Tetragonal Na2SrSnTe4 from first principles

Na2SrSnTe4 was derived from Rb2SrSnTe4 (I-42m; itself a constructed crystal) by replacing Rb by Na.

Method
We optimised the atoms and lattice with plane-wave HSE06 in our DFT code, keeping the symmetry. We then ran MS2 (GPAW) on the result. For comparison we relaxed it with r2SCAN (our DFT code) and the machine-learned potential PET-MAD-S 1.6.

Computing times, on virtual CPUs of a shared Intel Xeon server
Method | k-points | One run
HSE06 (our DFT code) | 3×3×3 | 3.1 min on 1 CPU
r2SCAN (our DFT code) | 4×4×4 | 1.8 min on 1 CPU
MS2 (GPAW) | 4×4×4 | not given
MS1 (VASP) | 4×4×4 | not given
HSE12s (our DFT code) | 3×3×3 | 2.8 min on 1 CPU
PET-MAD-S 1.6 | n/a | under 1 s on 1 CPU
One run is the wall time to compute the 8-atom cell from scratch, at fixed geometry with those k-points, plus any analysis of its bands, orbitals and charges, which differs between methods. Semilocal runs correct the energies, forces and stresses of HSE06 (our DFT code) and HSE12s (our DFT code) for a coarse k-mesh, and a single run's time leaves them out.

Spin-orbit coupling is left out of the properties listed below, though the crystal holds Te.

Structure
The crystal is tetragonal (I-42m). Its primitive cell in POSCAR format:
Na2SrSnTe4
1.0
-3.9798 3.9798 4.1038
3.9798 -3.9798 4.1038
3.9798 3.9798 -4.1038
Na Sr Sn Te
2 1 1 4
Direct
0 0.5 0.5
0.5 0 0.5
0 0 0
0.5 0.5 0
0.5114 0.1081 0
0.8919 0.8919 0.4033
0.1081 0.5114 0
0.4886 0.4886 0.5967

Sn has 4 Te at 2.76 Å.

Stability
At 0 K, HSE06 finds no imaginary vibration at the zone centre, though PET-MAD-S 1.6 finds almost no stiffness against one strain.

Properties
Property | HSE06 | r2SCAN | PET-MAD-S 1.6 | MS2
Band gap (eV) | 1.16 | 0.75 | n/a | 0.83
Formation energy (eV/atom) | −0.967 | −1.012 | −1.034 | n/a
Volume per atom (Å³) | 32.50 | 32.70 | 32.49 | n/a
Harmonic-mean electron mass (m_e) | n/a | 0.342 | n/a | n/a
Harmonic-mean hole mass (m_e) | n/a | 0.57 | n/a | n/a
Highest TO phonon at Γ (cm⁻¹) | 190 | 186 | 183 | n/a

In HSE06 the gap is direct. PBEsol in our DFT code disagrees on the band gap, giving 0.25 eV. LDA in the program GPAW disagrees on the band gap, giving 0.36 eV.